Relaxed structures from a DFT study of the fcc Ag(111) / fcc Rh(111) junction

They can include metastable forms and reference structures, such as a clean host or a free molecule. Learned potentials proposed many of the starting structures, and made any amorphous part.

The stack (Ag65Rh79), relaxed in r2SCAN under constraints:
144
Lattice="10.6079 0 0 -5.3039 9.1867 0 0 0 34" pbc="T T F"
Ag 6.12 0.236 6.5
Ag 3.264 0.942 6.5
Ag 0.408 1.649 6.5
Ag 8.16 2.356 6.5
Ag 5.304 3.062 6.5
Ag 2.448 3.769 6.5
Ag -0.408 4.476 6.5
Ag 7.344 5.182 6.5
Ag 4.488 5.889 6.5
Ag 1.632 6.596 6.5
Ag -1.224 7.302 6.5
Ag -4.08 8.009 6.5
Ag 3.672 8.716 6.5
Ag 1.632 0.471 8.839
Ag 9.384 1.178 8.839
Ag 6.528 1.884 8.839
Ag 3.672 2.591 8.839
Ag 0.816 3.298 8.839
Ag -2.04 4.004 8.839
Ag 5.712 4.711 8.839
Ag 2.856 5.418 8.839
Ag 0 6.124 8.839
Ag -2.856 6.831 8.839
Ag 4.896 7.538 8.839
Ag 2.04 8.244 8.839
Ag -0.816 8.951 8.839
Ag 10.575 0.004 11.166
Ag 7.74 0.713 11.165
Ag 4.897 1.429 11.165
Ag 2.028 2.126 11.156
Ag -0.833 2.831 11.154
Ag 6.935 3.556 11.18
Ag 4.077 4.243 11.189
Ag 1.214 4.932 11.167
Ag -1.654 5.658 11.164
Ag 6.106 6.37 11.193
Ag 3.246 7.061 11.187
Ag 0.395 7.763 11.162
Ag -2.474 8.494 11.161
Ag 6.113 0.2 13.473
Ag 3.266 0.983 13.474
Ag 0.383 1.681 13.484
Ag 8.161 2.357 13.512
Ag 5.37 3.082 13.53
Ag 2.45 3.737 13.53
Ag -0.47 4.469 13.493
Ag 4.478 5.884 13.544
Ag 1.573 6.514 13.514
Ag -1.291 7.314 13.471
Ag -4.152 8.084 13.516
Ag 3.604 8.708 13.532
Ag 7.333 5.223 13.574
Ag -0.849 8.952 15.727
Ag 1.694 0.744 15.836
Ag 6.678 1.67 15.843
Ag 0.74 3.413 15.844
Ag -0.329 6.069 15.839
Ag 1.909 7.98 15.842
Ag 9.462 1.164 15.852
Ag 3.93 2.643 15.855
Ag 2.878 5.304 15.86
Ag -3.067 7.048 15.859
Ag 4.753 7.549 15.865
Ag -2.179 3.919 15.961
Ag 5.798 4.785 15.971
Rh 0.465 2.038 18.246
Rh 3.146 6.695 18.236
Rh 3.089 2.03 18.312
Rh 5.734 2.103 18.309
Rh 8.402 2.111 18.259
Rh -0.802 4.383 18.271
Rh 1.807 4.36 18.264
Rh 4.418 4.356 18.272
Rh -2.117 6.621 18.314
Rh 5.815 6.605 18.259
Rh 0.528 6.703 18.3
Rh -3.483 8.882 18.302
Rh 1.794 9.025 18.298
Rh 4.463 8.957 18.264
Rh -0.848 8.957 18.361
Rh 9.754 1.308 20.448
Rh 5.803 3.623 20.419
Rh 8.428 3.619 20.41
Rh 4.472 5.888 20.427
Rh 7.124 5.866 20.422
Rh 3.137 8.2 20.449
Rh 1.789 1.281 20.461
Rh 4.451 1.311 20.484
Rh 7.109 1.341 20.453
Rh 0.484 3.582 20.453
Rh 3.131 3.587 20.462
Rh -0.827 5.881 20.461
Rh 1.825 5.891 20.451
Rh -2.171 8.173 20.482
Rh 0.493 8.202 20.481
Rh 5.783 8.174 20.456
Rh 0.474 0.531 22.671
Rh 3.131 0.532 22.676
Rh 5.786 0.542 22.677
Rh 8.435 0.542 22.67
Rh -0.846 2.833 22.67
Rh 1.805 2.828 22.671
Rh 4.458 2.836 22.676
Rh 7.112 2.844 22.666
Rh -2.168 5.127 22.666
Rh 0.487 5.124 22.673
Rh 3.137 5.127 22.666
Rh 5.79 5.13 22.66
Rh -3.498 7.422 22.676
Rh -0.841 7.422 22.677
Rh 1.812 7.427 22.671
Rh 4.459 7.424 22.665
Rh 0.481 2.066 24.862
Rh 3.133 2.066 24.862
Rh 5.785 2.066 24.862
Rh 8.437 2.066 24.862
Rh -0.844 4.363 24.862
Rh 1.807 4.363 24.862
Rh 4.459 4.363 24.862
Rh 7.111 4.363 24.862
Rh -2.17 6.66 24.862
Rh 0.481 6.66 24.862
Rh 3.133 6.66 24.862
Rh 5.785 6.66 24.862
Rh -3.496 8.956 24.862
Rh -0.844 8.956 24.862
Rh 1.807 8.956 24.862
Rh 4.459 8.956 24.862
Rh 1.807 1.301 27.073
Rh 4.459 1.301 27.073
Rh 7.111 1.301 27.073
Rh 9.763 1.301 27.073
Rh 0.482 3.598 27.073
Rh 3.133 3.598 27.073
Rh 5.785 3.598 27.073
Rh 8.437 3.598 27.073
Rh -0.844 5.894 27.073
Rh 1.807 5.894 27.073
Rh 4.459 5.894 27.073
Rh 7.111 5.894 27.073
Rh -2.17 8.191 27.073
Rh 0.481 8.191 27.073
Rh 3.133 8.191 27.073
Rh 5.785 8.191 27.073

One of the parted halves (Ag65), relaxed in r2SCAN with the first 26 atoms held:
65
Lattice="10.6079 0 0 -5.3039 9.1867 0 0 0 34" pbc="T T F"
Ag 6.12 0.236 6.5
Ag 3.264 0.942 6.5
Ag 0.408 1.649 6.5
Ag 8.16 2.356 6.5
Ag 5.304 3.062 6.5
Ag 2.448 3.769 6.5
Ag -0.408 4.476 6.5
Ag 7.344 5.182 6.5
Ag 4.488 5.889 6.5
Ag 1.632 6.596 6.5
Ag -1.224 7.302 6.5
Ag -4.08 8.009 6.5
Ag 3.672 8.716 6.5
Ag 1.632 0.471 8.839
Ag 9.384 1.178 8.839
Ag 6.528 1.884 8.839
Ag 3.672 2.591 8.839
Ag 0.816 3.298 8.839
Ag -2.04 4.004 8.839
Ag 5.712 4.711 8.839
Ag 2.856 5.418 8.839
Ag 0 6.124 8.839
Ag -2.856 6.831 8.839
Ag 4.896 7.538 8.839
Ag 2.04 8.244 8.839
Ag -0.816 8.951 8.839
Ag 10.569 0.01 11.17
Ag 7.712 0.717 11.17
Ag 4.856 1.424 11.171
Ag 2 2.131 11.172
Ag -0.857 2.837 11.17
Ag 6.896 3.543 11.17
Ag 4.041 4.25 11.171
Ag 1.185 4.957 11.17
Ag -1.672 5.663 11.171
Ag 6.08 6.371 11.171
Ag 3.223 7.077 11.17
Ag 0.368 7.784 11.17
Ag -2.487 8.49 11.171
Ag 6.041 0.255 13.502
Ag 3.186 0.963 13.503
Ag 0.329 1.669 13.502
Ag 8.082 2.376 13.502
Ag 5.227 3.082 13.503
Ag 2.371 3.79 13.501
Ag -0.484 4.495 13.502
Ag 7.266 5.203 13.502
Ag 4.41 5.91 13.501
Ag 1.555 6.616 13.503
Ag -1.301 7.322 13.502
Ag -4.157 8.029 13.502
Ag 3.595 8.737 13.502
Ag 1.548 0.498 15.829
Ag 9.299 1.205 15.829
Ag 6.444 1.911 15.828
Ag 3.586 2.618 15.83
Ag 0.732 3.325 15.829
Ag -2.125 4.032 15.829
Ag 5.627 4.738 15.829
Ag 2.771 5.444 15.83
Ag -0.085 6.151 15.829
Ag -2.942 6.858 15.829
Ag 4.811 7.565 15.829
Ag 1.955 8.272 15.829
Ag -0.901 8.977 15.828

One of the parted halves (Rh80), relaxed in r2SCAN with the first 32 atoms held:
80
Lattice="10.6079 0 0 -5.3039 9.1867 0 0 0 34" pbc="T T F"
Rh 0.493 2.076 24.904
Rh 3.145 2.076 24.904
Rh 5.797 2.076 24.904
Rh 8.449 2.076 24.904
Rh -0.833 4.373 24.904
Rh 1.819 4.373 24.904
Rh 4.471 4.373 24.904
Rh 7.123 4.373 24.904
Rh -2.159 6.669 24.904
Rh 0.493 6.669 24.904
Rh 3.145 6.669 24.904
Rh 5.797 6.669 24.904
Rh -3.485 8.966 24.904
Rh -0.833 8.966 24.904
Rh 1.819 8.966 24.904
Rh 4.471 8.966 24.904
Rh 1.819 1.311 27.114
Rh 4.471 1.311 27.114
Rh 7.123 1.311 27.114
Rh 9.775 1.311 27.114
Rh 0.493 3.607 27.114
Rh 3.145 3.607 27.114
Rh 5.797 3.607 27.114
Rh 8.449 3.607 27.114
Rh -0.833 5.904 27.114
Rh 1.819 5.904 27.114
Rh 4.471 5.904 27.114
Rh 7.123 5.904 27.114
Rh -2.159 8.201 27.114
Rh 0.493 8.201 27.114
Rh 3.145 8.201 27.114
Rh 5.797 8.201 27.114
Rh 0.49 2.077 18.322
Rh 3.142 2.076 18.322
Rh 5.794 2.077 18.322
Rh 8.445 2.076 18.321
Rh -0.837 4.373 18.321
Rh 1.816 4.373 18.322
Rh 4.468 4.373 18.323
Rh 7.121 4.373 18.321
Rh -2.163 6.67 18.321
Rh 0.49 6.67 18.323
Rh 3.141 6.67 18.322
Rh 5.794 6.67 18.322
Rh -3.489 8.967 18.322
Rh -0.836 8.967 18.322
Rh 1.816 8.966 18.323
Rh 4.468 8.966 18.322
Rh 1.819 1.311 20.495
Rh 4.471 1.31 20.494
Rh 7.123 1.311 20.496
Rh 9.775 1.311 20.495
Rh 0.493 3.607 20.495
Rh 3.145 3.607 20.497
Rh 5.797 3.607 20.495
Rh 8.449 3.607 20.496
Rh -0.833 5.904 20.495
Rh 1.819 5.904 20.495
Rh 4.471 5.904 20.495
Rh 7.123 5.904 20.494
Rh -2.159 8.2 20.497
Rh 0.493 8.2 20.495
Rh 3.145 8.2 20.497
Rh 5.797 8.2 20.495
Rh 0.493 0.545 22.702
Rh 3.145 0.545 22.702
Rh 5.797 0.545 22.702
Rh 8.449 0.545 22.702
Rh -0.833 2.842 22.702
Rh 1.819 2.842 22.702
Rh 4.471 2.841 22.702
Rh 7.123 2.842 22.701
Rh -2.159 5.138 22.701
Rh 0.493 5.138 22.702
Rh 3.144 5.138 22.702
Rh 5.797 5.139 22.701
Rh -3.485 7.435 22.701
Rh -0.833 7.435 22.702
Rh 1.819 7.435 22.702
Rh 4.471 7.435 22.702
